Relaxed crystal structures

GaAlCl4 (Pnna), relaxed in r2SCAN+rVV10:
{"group": "Pnna", "cell": {"a": 7.114, "b": 9.4, "c": 9.388}, "sites": [["Ga", "4d", 0.1673, 0.25, 0.25], ["Al", "4c", 0.25, 0, 0.6826], ["Cl", "8e", 0.0093, 0.0443, 0.8138], ["Cl", "8e", 0.1686, 0.6786, 0.9466]]}

CsGaCl4 (Pnma), relaxed in r2SCAN+rVV10:
{"group": "Pnma", "cell": {"a": 11.612, "b": 7.006, "c": 9.255}, "sites": [["Cs", "4c", 0.1795, 0.25, 0.1707], ["Ga", "4c", 0.0741, 0.25, 0.6926], ["Cl", "4c", 0.9138, 0.25, 0.5712], ["Cl", "4c", 0.2264, 0.25, 0.555], ["Cl", "8d", 0.0834, 0.0002, 0.8334]]}

LiGaCl4 (P21/c), relaxed in r2SCAN+rVV10:
{"group": "P2_1/c", "cell": {"a": 6.962, "b": 6.318, "c": 12.713, "beta": 93.08}, "sites": [["Li", "4e", 0.1466, 0.9877, 0.3678], ["Ga", "4e", 0.6998, 0.3214, 0.8994], ["Cl", "4e", 0.6885, 0.1753, 0.0536], ["Cl", "4e", 0.8117, 0.6426, 0.9335], ["Cl", "4e", 0.9334, 0.1782, 0.8123], ["Cl", "4e", 0.4306, 0.3156, 0.8066]]}

SrGa2Cl8 (I-4), relaxed in r2SCAN+rVV10:
{"group": "I-4", "cell": {"a": 6.373, "c": 14.347}, "sites": [["Sr", "2b", 0, 0, 0.5], ["Ga", "2a", 0, 0, 0], ["Ga", "2c", 0, 0.5, 0.25], ["Cl", "8g", 0.2513, 0.145, 0.082], ["Cl", "8g", 0.8474, 0.7492, 0.3308]]}

CsGaCl4 (I41/a), relaxed in r2SCAN+rVV10:
{"group": "I4_1/a", "origin": 1, "cell": {"a": 6.855, "c": 16.814}, "sites": [["Cs", "4b", 0, 0, 0.5], ["Ga", "4a", 0, 0, 0], ["Cl", "16f", 0.2412, 0.0996, 0.0744]]}

LiGaCl4 (I-4), relaxed in r2SCAN+rVV10:
{"group": "I-4", "cell": {"a": 5.397, "c": 10.258}, "sites": [["Ga", "2a", 0, 0, 0], ["Li", "2c", 0, 0.5, 0.25], ["Cl", "8g", 0.2408, 0.2291, 0.1221]]}

MgGaCl3 (Pm-3m), relaxed in r2SCAN+rVV10:
{"group": "Pm-3m", "cell": {"a": 4.899}, "sites": [["Ga", "1a", 0, 0, 0], ["Mg", "1b", 0.5, 0.5, 0.5], ["Cl", "3c", 0, 0.5, 0.5]]}

RbGaCl4 (Pnma), relaxed in r2SCAN+rVV10:
{"group": "Pnma", "cell": {"a": 10.989, "b": 6.986, "c": 9.224}, "sites": [["Rb", "4c", 0.1831, 0.25, 0.1798], ["Ga", "4c", 0.0696, 0.25, 0.689], ["Cl", "4c", 0.9012, 0.25, 0.5653], ["Cl", "4c", 0.2313, 0.25, 0.553], ["Cl", "8d", 0.0772, 0.9992, 0.8296]]}
